Relaxed structures from a DFT study of an ordered monolayer of the carboxylic acid C11H5F17O2 (R-COOH → RCOO* + H*, R = 1H,1H,2H,2H-perfluorodecyl, H* on a surface anion) on bare α-Al2O3(0001)

They can include metastable forms, forms that only their symmetry keeps from distorting, and reference structures, such as a clean host or a free molecule. Many lattices were held, and may come from another functional. Learned potentials proposed many of the starting structures, and made any amorphous part.

A slab (40 Al, 22 C, 34 F, 10 H and 64 O atoms), relaxed in rev-vdW-DF2 with the first 25 atoms held:
170
Lattice="-9.881 7.7793 0 -2.6948 -7.7793 0 0 0 42" pbc="T T F"
Al -2.694 -7.779 1
Al -3.592 -3.111 1
Al -8.084 -1.556 1
Al -4.49 1.556 1
Al -8.982 3.112 1
O -5.887 -5.154 1.137
O -3.316 -4.77 1.137
O -7.807 -3.214 1.137
O -5.167 -2.522 1.137
O -2.294 -2.043 1.137
O -9.658 -0.966 1.137
O -6.786 -0.487 1.137
O -4.214 -0.102 1.137
O -1.574 0.59 1.137
O -11.277 1.069 1.137
O -8.705 1.453 1.137
O -6.065 2.146 1.137
O -10.557 3.702 1.137
O -7.684 4.181 1.137
O -9.604 6.121 1.137
Al -1.796 -5.186 2.002
Al -6.287 -3.63 2.002
Al -2.694 -0.518 2.002
Al -7.185 1.038 2.002
Al -8.084 5.705 2.002
Al -4.502 -5.707 2.309
Al -0.9 -2.584 2.298
Al -5.393 -1.033 2.304
Al -9.875 0.508 2.302
Al -6.275 3.631 2.298
O -2.906 -6.17 3.324
O -4.855 -4.124 3.322
O -2.104 -3.742 3.307
O -6.558 -2.186 3.293
O -3.813 -1.477 3.296
O -1.3 -1.015 3.311
O -11.084 -0.603 3.332
O -8.298 0.058 3.292
O -5.78 0.555 3.293
O -2.973 0.928 3.307
O -10.282 2.125 3.3
O -7.453 2.491 3.258
O -4.69 3.174 3.293
O -9.232 4.737 3.305
O -6.693 5.239 3.294
Al -8.924 3.113 4.141
Al -3.611 -3.06 4.189
Al -8.062 -1.566 4.204
Al -0.05 -0.021 4.244
Al -4.482 1.555 4.221
Al -1.81 -5.19 4.513
Al -7.14 1.02 4.627
Al -8.079 5.724 4.647
Al -6.292 -3.655 4.655
Al -2.724 -0.513 4.681
O -8.7 1.692 5.4
O -7.919 4.083 5.439
O -7.821 -2.996 5.481
O -4.975 -2.664 5.507
O -2.495 -2.196 5.502
O -9.491 -1.041 5.514
O -6.978 -0.598 5.515
O -4.25 0.098 5.531
O -1.392 0.458 5.527
O -5.871 2.049 5.466
O -3.355 2.499 5.526
O -11.438 1.001 5.637
O -10.51 3.545 5.592
O -9.579 6.36 5.572
O -3.197 -4.669 5.701
Al -9.72 0.56 6.38
Al -0.913 -2.55 6.501
Al -6.291 3.636 6.465
Al -4.554 -5.782 6.634
Al -5.425 -1.006 6.599
Al -9.003 3.108 6.743
Al -3.692 -3.083 6.824
Al -8.098 -1.543 6.839
Al -4.542 1.533 6.843
Al -0.047 -0.105 6.939
Al -1.84 -5.293 7.089
O -7.482 2.705 7.511
O -10.14 1.922 7.613
O -4.926 3.084 7.649
O -9.447 4.604 7.623
O -6.542 5.119 7.622
O -3.083 -6.328 7.737
O -4.758 -4.224 7.739
O -2.104 -3.611 7.715
O -6.581 -2.002 7.698
O -4 -1.567 7.688
O -1.245 -1.171 7.676
O -8.493 0.018 7.688
O -5.722 0.483 7.736
O -3.025 1.099 7.731
Al -6.348 -3.656 8.097
O -11.166 -0.716 8.138
Al -7.25 1.158 8.247
Al -2.741 -0.51 8.303
Al -8.059 5.259 8.402
H -10.654 -0.008 8.586
H -1.976 -3.354 8.681
O -7.677 1.888 9.935
O -7.933 4.161 9.898
F -6.778 -3.655 10.07
O -2.801 -0.767 10.086
O -2.266 -2.961 10.248
H -10.545 1.249 10.283
C -8.277 2.977 10.256
C -3.037 -2.002 10.449
H -5.112 -1.728 10.383
H -4.318 -4.319 10.505
F -4.359 1.74 10.723
H -10.19 3.637 10.912
C -4.396 -2.207 11.077
C -10.063 1.475 11.249
C -9.449 2.875 11.2
C -4.72 -3.681 11.313
C -6.197 -3.89 11.395
H -9.29 0.715 11.437
F -9.92 7.554 11.409
C -3.977 2.44 11.822
H -4.449 -1.629 12.012
F -2.255 -5.505 12.086
H -4.27 -4.043 12.248
F -6.815 -2.953 12.165
F -6.26 0.441 12.155
H -9.072 3.169 12.197
C -11.115 1.379 12.327
F -6.193 3.139 12.339
F -10.78 -0.985 12.399
F -2.903 1.81 12.39
C -11.768 -0.033 12.467
C -5.149 2.43 12.864
F -2.097 -1.1 13.124
F -10.253 5.278 13.088
C -5.658 0.997 13.248
F -8.258 -0.566 13.564
F -4.579 0.234 13.595
F -10.573 1.706 13.563
C -0.957 -1.477 13.775
C -9.858 7.525 13.806
F -4.719 3.041 14.01
F -3.4 -6.916 14.095
F -2.654 -3.657 14.07
F -7.627 1.918 14.263
F -6.448 -1.423 14.534
C -6.669 0.963 14.454
C -7.387 -0.43 14.607
F -11.65 -0.459 14.812
F -6.85 5.371 14.978
F -3.734 -2.044 15.145
C -2.652 -2.879 15.193
C -1.348 -2.006 15.202
F -4.78 -4.804 15.482
F -5.984 1.249 15.596
F -10.199 5.017 15.682
C -8.19 -0.63 15.933
F -1.548 -0.943 16.033
F -9.166 0.32 15.993
C -8.859 -2.045 16.084
F -1.987 -4.897 16.275
F -7.917 -2.981 16.334
C -2.804 -3.82 16.434
C -4.263 -4.348 16.649
F -7.36 -0.482 17.007
F -5.062 -3.372 17.129
F -9.714 -2.001 17.129
F -4.239 -5.363 17.539
F -2.438 -3.143 17.563

A slab (40 Al, 22 C, 34 F, 10 H and 64 O atoms), relaxed in rev-vdW-DF2 with the first 25 atoms held:
170
Lattice="-9.881 7.7793 0 -2.6948 -7.7793 0 0 0 42" pbc="T T F"
Al -2.694 -7.779 1
Al -3.592 -3.111 1
Al -8.084 -1.556 1
Al -4.49 1.556 1
Al -8.982 3.112 1
O -5.887 -5.154 1.137
O -3.316 -4.77 1.137
O -7.807 -3.214 1.137
O -5.167 -2.522 1.137
O -2.294 -2.043 1.137
O -9.658 -0.966 1.137
O -6.786 -0.487 1.137
O -4.214 -0.102 1.137
O -1.574 0.59 1.137
O -11.277 1.069 1.137
O -8.705 1.453 1.137
O -6.065 2.146 1.137
O -10.557 3.702 1.137
O -7.684 4.181 1.137
O -9.604 6.121 1.137
Al -1.796 -5.186 2.002
Al -6.287 -3.63 2.002
Al -2.694 -0.518 2.002
Al -7.185 1.038 2.002
Al -8.084 5.705 2.002
Al -4.493 -5.698 2.296
Al -5.399 -1.04 2.308
Al -9.869 0.52 2.299
Al -6.291 3.635 2.305
Al -10.774 5.176 2.301
O -2.94 -6.156 3.305
O -4.893 -4.127 3.309
O -2.099 -3.718 3.328
O -6.568 -2.182 3.306
O -3.803 -1.503 3.319
O -1.297 -0.99 3.299
O -11.045 -0.62 3.263
O -8.283 0.064 3.296
O -5.755 0.542 3.322
O -3 0.924 3.303
O -10.284 2.126 3.295
O -7.458 2.482 3.296
O -4.712 3.189 3.294
O -9.197 4.725 3.29
O -6.678 5.226 3.297
Al -12.522 0.001 4.149
Al -3.639 -3.133 4.239
Al -8.071 -1.555 4.226
Al -4.508 1.603 4.186
Al -8.962 3.105 4.201
Al -2.706 -0.527 4.517
Al -1.794 -5.175 4.643
Al -8.033 5.694 4.627
Al -6.319 -3.625 4.677
Al -7.19 1.014 4.655
O -11.504 0.968 5.446
O -9.589 6.357 5.401
O -7.845 -3.013 5.528
O -4.987 -2.653 5.517
O -9.458 -1.054 5.483
O -6.957 -0.61 5.532
O -8.723 1.667 5.494
O -5.876 2.009 5.504
O -3.397 2.47 5.494
O -10.394 3.618 5.515
O -7.885 4.072 5.513
O -3.289 -4.536 5.567
O -2.458 -2.127 5.621
O -1.511 0.435 5.574
O -4.083 -0.006 5.689
Al -10.627 5.232 6.357
Al -4.507 -5.673 6.488
Al -9.887 0.522 6.475
Al -5.451 -1.127 6.624
Al -6.329 3.668 6.594
Al -0.02 -0.01 6.756
Al -4.574 1.589 6.814
Al -9.014 3.112 6.829
Al -3.643 -3.222 6.926
Al -8.138 -1.568 6.859
Al -2.749 -0.617 7.124
O -11.067 -0.424 7.518
O -3.165 -6.287 7.614
O -4.849 -4.289 7.641
O -1.162 -1.201 7.587
O -10.152 2.001 7.646
O -6.626 -2.027 7.728
O -3.986 -1.675 7.731
O -8.494 -0.008 7.715
O -5.63 0.424 7.686
O -3.008 1.065 7.719
O -7.498 2.676 7.694
O -4.919 3.094 7.696
O -9.427 4.66 7.689
O -6.636 5.157 7.725
Al -7.179 1.036 8.075
O -2.224 -3.831 8.211
Al -8.187 5.788 8.238
Al -6.346 -3.644 8.296
Al -11.685 2.158 8.41
H -1.658 -3.128 8.602
H -2.882 1.366 8.697
O -11.481 1.041 9.908
O -8.435 6.565 9.931
H -9.187 2.182 10.039
O -6.001 -3.745 10.066
F -6.794 1.261 10.087
O -2.652 1.864 10.139
H -8.737 -0.433 10.208
C -10.781 -0.001 10.167
C -5.299 -4.736 10.546
H -3.468 -2.722 10.556
F -6.399 3.717 10.56
C -9.437 0.157 10.826
C -9.001 1.611 10.967
C -7.535 1.699 11.265
C -3.777 -2.968 11.587
F -1.461 -0.986 11.552
C -7.014 3.153 11.632
H -3.557 -5.149 11.666
C -4.354 -4.392 11.676
H -9.478 -0.346 11.805
H -9.558 2.113 11.773
H -4.518 -2.216 11.89
F -8.116 3.909 11.937
F -1.542 -3.671 11.952
F -7.149 0.806 12.216
F -7.35 -2.715 12.353
C -2.563 -2.885 12.483
H -4.895 -4.523 12.629
F -4.965 2.408 12.552
C -1.979 -1.458 12.725
F -11.778 0.041 12.876
C -6.045 3.186 12.859
F -3.01 -0.641 13.114
C -8.233 -3.17 13.286
F -9.294 -2.309 13.342
F -9.824 5.41 13.594
F -2.853 -3.402 13.736
F -3.671 -6.774 13.801
C -0.864 -1.39 13.831
C -0.094 -0.026 13.915
F -6.699 2.659 13.941
F -5.468 -2.07 14.245
F -7.283 -0.803 14.431
F -11.191 2.293 14.417
F -9.651 0.707 14.551
C -7.538 -3.162 14.701
F -6.758 -4.276 14.827
C -6.638 -1.897 14.93
F -1.437 -1.607 15.054
C -10.745 1.25 15.172
C -11.869 0.154 15.258
F -8.98 3.548 15.594
F -8.586 6.749 15.597
F -8.505 -3.189 15.663
F -5.268 0.48 15.858
F -2.868 -7.27 16.238
F -3.932 -1.202 16.334
C -6.297 -1.617 16.43
F -7.914 1.782 16.367
C -5.108 -0.618 16.636
C -10.309 1.807 16.57
C -8.965 2.605 16.564
F -5.964 -2.791 17.045
F -7.397 -1.093 17.04
F -11.281 2.645 17.027
F -10.166 0.765 17.443
F -8.814 3.214 17.761
F -5.082 -0.233 17.931

A slab (40 Al, 22 C, 34 F, 10 H and 64 O atoms), relaxed in rev-vdW-DF2 with the first 25 atoms held:
170
Lattice="-9.881 7.7793 0 -2.6948 -7.7793 0 0 0 42" pbc="T T F"
Al -2.694 -7.779 1
Al -3.592 -3.111 1
Al -8.084 -1.556 1
Al -4.49 1.556 1
Al -8.982 3.112 1
O -5.887 -5.154 1.137
O -3.316 -4.77 1.137
O -7.807 -3.214 1.137
O -5.167 -2.522 1.137
O -2.294 -2.043 1.137
O -9.658 -0.966 1.137
O -6.786 -0.487 1.137
O -4.214 -0.102 1.137
O -1.574 0.59 1.137
O -11.277 1.069 1.137
O -8.705 1.453 1.137
O -6.065 2.146 1.137
O -10.557 3.702 1.137
O -7.684 4.181 1.137
O -9.604 6.121 1.137
Al -1.796 -5.186 2.002
Al -6.287 -3.63 2.002
Al -2.694 -0.518 2.002
Al -7.185 1.038 2.002
Al -8.084 5.705 2.002
Al -4.492 -5.699 2.309
Al -0.911 -2.589 2.306
Al -5.381 -1.041 2.301
Al -9.88 0.522 2.299
Al -6.28 3.623 2.297
O -2.914 -6.145 3.299
O -4.887 -4.106 3.298
O -2.077 -3.732 3.309
O -6.558 -2.182 3.292
O -3.8 -1.493 3.289
O -1.257 -1.001 3.324
O -11.065 -0.619 3.319
O -8.323 0.048 3.336
O -5.804 0.55 3.281
O -2.972 0.922 3.286
O -10.293 2.103 3.282
O -7.494 2.515 3.307
O -4.711 3.177 3.287
O -9.185 4.73 3.299
O -6.677 5.246 3.316
Al -2.697 -7.723 4.228
Al -3.603 -3.103 4.221
Al -8.019 -1.584 4.216
Al -4.49 1.541 4.171
Al -9.041 3.085 4.167
Al -8.076 5.725 4.499
Al -2.689 -0.515 4.641
Al -7.201 1.027 4.639
Al -1.826 -5.169 4.675
Al -6.268 -3.655 4.663
O -5.888 2.028 5.421
O -3.347 -4.551 5.528
O -7.819 -2.975 5.495
O -4.996 -2.625 5.528
O -2.488 -2.144 5.495
O -6.992 -0.597 5.524
O -4.224 0.084 5.487
O -1.365 0.467 5.52
O -11.457 0.972 5.513
O -8.715 1.701 5.491
O -3.351 2.475 5.469
O -10.35 3.631 5.487
O -7.848 4.254 5.635
O -9.486 6.255 5.627
O -9.559 -1.108 5.719
Al -6.227 3.572 6.391
Al -1.002 -2.597 6.503
Al -4.505 -5.69 6.576
Al -5.371 -1.058 6.565
Al -9.878 0.613 6.659
Al -4.465 1.515 6.743
Al -8.991 3.086 6.778
Al -2.697 -7.697 6.88
Al -3.646 -3.148 6.864
Al -7.988 -1.424 6.902
Al -8.1 5.807 7.032
O -4.878 3.086 7.485
O -1.114 -1.115 7.649
O -5.613 0.453 7.644
O -7.438 2.765 7.579
O -3.104 -6.192 7.721
O -4.808 -4.214 7.748
O -2.077 -3.55 7.667
O -9.228 -2.585 7.749
O -3.984 -1.589 7.708
O -11.041 -0.389 7.712
O -2.978 1.096 7.693
O -10.146 2.096 7.68
O -9.344 4.681 7.699
O -6.56 -2.018 7.765
O -8.36 0.125 7.784
Al -2.671 -0.553 8.073
Al -1.829 -5.162 8.293
Al -6.391 -3.685 8.253
Al -7.036 1.226 8.254
H -6.442 4.819 8.649
H -9.583 4.557 8.689
O -7.312 -4.1 9.888
O -6.206 2.035 9.864
F -2.45 -0.783 10.031
H -4.993 -0.252 10.01
H -3.129 1.615 10.064
O -11.401 2.502 10.065
C -5.035 2.473 10.113
O -9.683 3.977 10.142
H -9.793 0.108 10.39
F -3.162 -3.072 10.535
C -10.234 2.91 10.49
C -4.007 1.563 10.733
C -4.489 0.127 10.919
C -3.33 -0.77 11.211
H -8.446 2.1 11.27
F -6.948 5.444 11.339
C -9.972 0.536 11.391
F -5.043 -2.426 11.495
C -3.675 -2.287 11.509
C -9.525 2.001 11.465
H -11.051 0.444 11.598
H -5.211 0.044 11.748
H -3.688 2.015 11.685
F -7.847 -0.256 12.15
F -2.507 -0.273 12.168
F -3.639 -5.049 12.259
C -9.215 -0.259 12.428
H -9.693 2.405 12.476
C -9.633 -1.75 12.576
F -7.619 -3.016 12.771
C -3.16 -2.785 12.902
F -1.794 -2.816 12.863
F -8.213 5.993 13.08
F -7.475 3.333 13.189
C -3.687 -4.202 13.326
C -8.692 -2.6 13.51
F -5.177 2.181 13.56
F -4.989 -4.073 13.724
F -9.374 0.321 13.672
F -3.572 -1.898 13.858
F -11.58 2.439 13.992
C -6.689 3.922 14.138
F -1.633 1.058 14.314
C -2.864 -4.839 14.504
F -8.235 -1.833 14.541
F -5.846 -0.249 14.489
C -5.673 2.846 14.655
F -11.935 0.001 15.116
C -3.631 -5.997 15.239
F -7.469 4.322 15.184
F -7.593 1.545 15.27
F -4.642 3.463 15.295
F -2.561 -3.874 15.418
C -5.529 0.427 15.63
F -4.185 0.678 15.638
C -6.303 1.788 15.633
C -2.693 -6.981 16.015
F -4.514 -5.438 16.117
F -1.752 -0.788 16.423
F -5.305 -1.729 16.596
F -11.649 1.524 16.712
C -5.837 -0.509 16.842
F -6.292 2.306 16.897
F -7.17 -0.64 17.018
C -0.73 -0.14 17.03
F -9.727 6.726 17.487
F -5.288 -0.022 17.976
F -1.212 0.555 18.081

A slab (40 Al, 22 C, 34 F, 10 H and 64 O atoms), relaxed in rev-vdW-DF2 with the first 25 atoms held:
170
Lattice="-9.881 7.7793 0 -2.6948 -7.7793 0 0 0 42" pbc="T T F"
Al -2.694 -7.779 1
Al -3.592 -3.111 1
Al -8.084 -1.556 1
Al -4.49 1.556 1
Al -8.982 3.112 1
O -5.887 -5.154 1.137
O -3.316 -4.77 1.137
O -7.807 -3.214 1.137
O -5.167 -2.522 1.137
O -2.294 -2.043 1.137
O -9.658 -0.966 1.137
O -6.786 -0.487 1.137
O -4.214 -0.102 1.137
O -1.574 0.59 1.137
O -11.277 1.069 1.137
O -8.705 1.453 1.137
O -6.065 2.146 1.137
O -10.557 3.702 1.137
O -7.684 4.181 1.137
O -9.604 6.121 1.137
Al -1.796 -5.186 2.002
Al -6.287 -3.63 2.002
Al -2.694 -0.518 2.002
Al -7.185 1.038 2.002
Al -8.084 5.705 2.002
Al -4.488 -5.707 2.305
Al -5.391 -1.035 2.303
Al -9.879 0.519 2.301
Al -6.289 3.633 2.298
Al -10.776 5.187 2.302
O -2.919 -6.157 3.303
O -4.893 -4.119 3.295
O -2.087 -3.731 3.293
O -6.563 -2.182 3.305
O -3.819 -1.492 3.324
O -1.299 -0.997 3.307
O -11.063 -0.62 3.293
O -8.29 0.062 3.291
O -5.778 0.561 3.311
O -2.989 0.924 3.32
O -10.28 2.118 3.283
O -7.454 2.496 3.29
O -4.713 3.173 3.312
O -9.195 4.741 3.282
O -6.678 5.23 3.285
Al -3.591 -3.136 4.181
Al -8.088 -1.557 4.184
Al -12.57 0.001 4.205
Al -4.496 1.558 4.218
Al -8.979 3.12 4.161
Al -6.311 -3.657 4.626
Al -2.692 -0.52 4.631
Al -7.181 1.056 4.638
Al -11.665 2.598 4.645
Al -8.087 5.723 4.619
O -8.699 1.687 5.437
O -3.323 -4.552 5.519
O -7.798 -2.975 5.509
O -4.974 -2.701 5.513
O -2.483 -2.138 5.527
O -9.468 -1.055 5.493
O -6.933 -0.581 5.502
O -1.404 0.484 5.521
O -11.47 0.955 5.484
O -3.369 2.513 5.515
O -10.373 3.644 5.457
O -7.843 4.111 5.484
O -9.596 6.347 5.52
O -4.254 0.105 5.579
O -5.876 2.021 5.569
Al -5.385 -1.155 6.333
Al -4.48 -5.73 6.454
Al -9.868 0.541 6.45
Al -6.281 3.672 6.526
Al -10.77 5.201 6.528
Al -8.98 3.147 6.712
Al -3.534 -3.089 6.796
Al -8.067 -1.5 6.792
Al -12.553 0.05 6.833
Al -4.53 1.618 6.859
O -10.098 2.013 7.504
O -8.469 0.017 7.624
O -7.471 2.781 7.629
O -3.054 -6.159 7.695
O -2.081 -3.544 7.728
O -9.174 -2.601 7.716
O -6.513 -1.886 7.682
O -4.026 -1.511 7.663
O -1.121 -1.075 7.688
O -11.042 -0.402 7.719
O -2.992 1.181 7.686
O -4.864 3.174 7.654
O -9.395 4.643 7.654
O -4.748 -4.162 7.763
Al -8.094 5.698 7.942
Al -2.684 -0.479 8.005
O -5.8 0.713 8.237
Al -11.553 2.606 8.219
Al -6.391 -3.514 8.287
Al -7.563 1.259 8.384
H -5.659 -0.22 8.524
H -4.342 -4.549 8.604
O -8.624 1.526 9.919
O -10.744 2.376 9.918
H -8.986 -1.175 10.031
F -2.579 -0.122 9.997
O -6.219 -3.798 10.058
C -9.881 1.462 10.161
O -4.348 -5.056 10.26
H -11.347 -0.02 10.281
F -8.403 5.228 10.278
C -5.522 -4.793 10.566
F -2.649 -2.54 10.684
F -6.479 3.621 10.81
C -10.442 0.247 10.853
C -9.494 -0.947 10.986
F -4.523 -0.512 11.04
H -4.575 1.932 11.117
C -3.196 -0.322 11.289
C -7.622 5.632 11.388
C -3.604 2.168 11.579
C -2.575 -1.684 11.738
H -8.716 -0.763 11.739
H -10.796 0.578 11.843
C -6.844 4.364 11.888
F -1.258 -1.454 12.04
C -2.909 0.908 12.109
H -1.816 1.042 12.122
F -6.756 1.376 12.161
H -3.834 2.84 12.419
F -8.881 3.214 12.402
F -8.522 5.97 12.374
F -2.064 -4.388 12.454
F -8.399 -2.992 12.53
F -4.511 -2.755 12.6
C -7.644 3.474 12.917
C -3.256 -2.377 12.968
H -3.236 0.694 13.138
C -6.951 2.114 13.292
C -2.443 -3.616 13.508
F -6.706 -0.817 13.578
F -8.935 0.868 13.742
F -2.377 -6.625 13.791
F -5.734 2.407 13.851
F -4.427 -4.886 14.019
F -3.368 -1.473 13.997
F -1.329 -3.138 14.139
F -7.783 4.177 14.081
C -7.74 1.216 14.314
C -3.217 -4.518 14.539
C -6.982 -0.107 14.713
C -2.457 -5.844 14.914
F -6.73 -3.109 14.995
F -8.953 -1.407 15.102
F -5.803 0.225 15.319
F -11.075 2.245 15.324
F -9.409 6.734 15.33
F -7.983 1.926 15.449
F -1.695 0.712 15.602
F -3.435 -3.779 15.664
C -7.775 -1.044 15.687
C -3.142 -6.704 16.028
C -7.029 -2.364 16.084
C -12.259 -0.241 16.402
F -5.888 -2.093 16.753
F -8.04 -0.371 16.843
F -7.844 -3.085 16.886
F -11.045 0.043 16.922
F -3.259 -5.968 17.168
F -0.41 -0.897 17.335

A slab (40 Al and 60 O atoms), relaxed in rev-vdW-DF2 with the first 25 atoms held:
100
Lattice="-9.881 7.7793 0 -2.6948 -7.7793 0 0 0 42" pbc="T T F"
Al -2.694 -7.779 1
Al -3.592 -3.111 1
Al -8.084 -1.556 1
Al -4.49 1.556 1
Al -8.982 3.112 1
O -5.887 -5.154 1.137
O -3.316 -4.77 1.137
O -7.807 -3.214 1.137
O -5.167 -2.522 1.137
O -2.294 -2.043 1.137
O -9.658 -0.966 1.137
O -6.786 -0.487 1.137
O -4.214 -0.102 1.137
O -1.574 0.59 1.137
O -11.277 1.069 1.137
O -8.705 1.453 1.137
O -6.065 2.146 1.137
O -10.557 3.702 1.137
O -7.684 4.181 1.137
O -9.604 6.121 1.137
Al -1.796 -5.186 2.002
Al -6.287 -3.63 2.002
Al -2.694 -0.518 2.002
Al -7.185 1.038 2.002
Al -8.084 5.705 2.002
Al -4.49 -5.704 2.302
Al -0.897 -2.593 2.302
Al -5.389 -1.037 2.302
Al -9.88 0.519 2.303
Al -6.287 3.631 2.302
O -2.911 -6.16 3.301
O -4.885 -4.109 3.301
O -2.081 -3.733 3.301
O -6.572 -2.177 3.301
O -3.809 -1.492 3.301
O -1.292 -0.998 3.3
O -11.064 -0.621 3.301
O -8.301 0.064 3.301
O -5.784 0.558 3.301
O -2.979 0.935 3.301
O -10.275 2.114 3.301
O -7.471 2.49 3.301
O -4.707 3.175 3.301
O -9.199 4.731 3.301
O -6.682 5.226 3.301
Al -3.592 -3.111 4.202
Al -8.083 -1.556 4.201
Al 0 0 4.202
Al -4.49 1.556 4.201
Al -8.981 3.111 4.202
Al -6.286 -3.631 4.617
Al -2.694 -0.519 4.617
Al -7.185 1.037 4.617
Al -11.676 2.593 4.616
Al -8.084 5.705 4.617
O -3.307 -4.565 5.518
O -7.799 -3.009 5.517
O -4.992 -2.632 5.517
O -2.476 -2.139 5.516
O -9.484 -1.076 5.517
O -6.967 -0.583 5.517
O -4.206 0.103 5.517
O -1.399 0.479 5.516
O -11.458 0.972 5.517
O -8.697 1.658 5.516
O -5.89 2.036 5.517
O -3.374 2.529 5.517
O -10.383 3.591 5.518
O -7.866 4.084 5.517
O -9.596 6.326 5.517
Al -4.49 -5.706 6.521
Al -0.897 -2.593 6.521
Al -5.388 -1.037 6.521
Al -9.88 0.518 6.521
Al -6.287 3.63 6.521
Al -3.592 -3.112 6.805
Al -8.083 -1.556 6.804
Al -4.49 1.556 6.804
Al -8.981 3.111 6.804
Al -9.88 7.779 6.804
O -3.1 -6.259 7.689
O -4.706 -4.224 7.689
O -2.072 -3.52 7.689
O -6.563 -1.965 7.688
O -3.998 -1.591 7.689
O -1.113 -1.112 7.688
O -11.055 -0.41 7.689
O -8.489 -0.036 7.689
O -5.604 0.444 7.689
O -2.97 1.146 7.689
O -10.095 1.999 7.688
O -7.462 2.702 7.689
O -4.895 3.077 7.689
O -9.387 4.632 7.689
O -6.503 5.111 7.689
Al -11.676 2.593 7.849
Al -6.286 -3.63 7.855
Al -2.694 -0.519 7.855
Al -7.185 1.037 7.854
Al -8.084 5.704 7.855
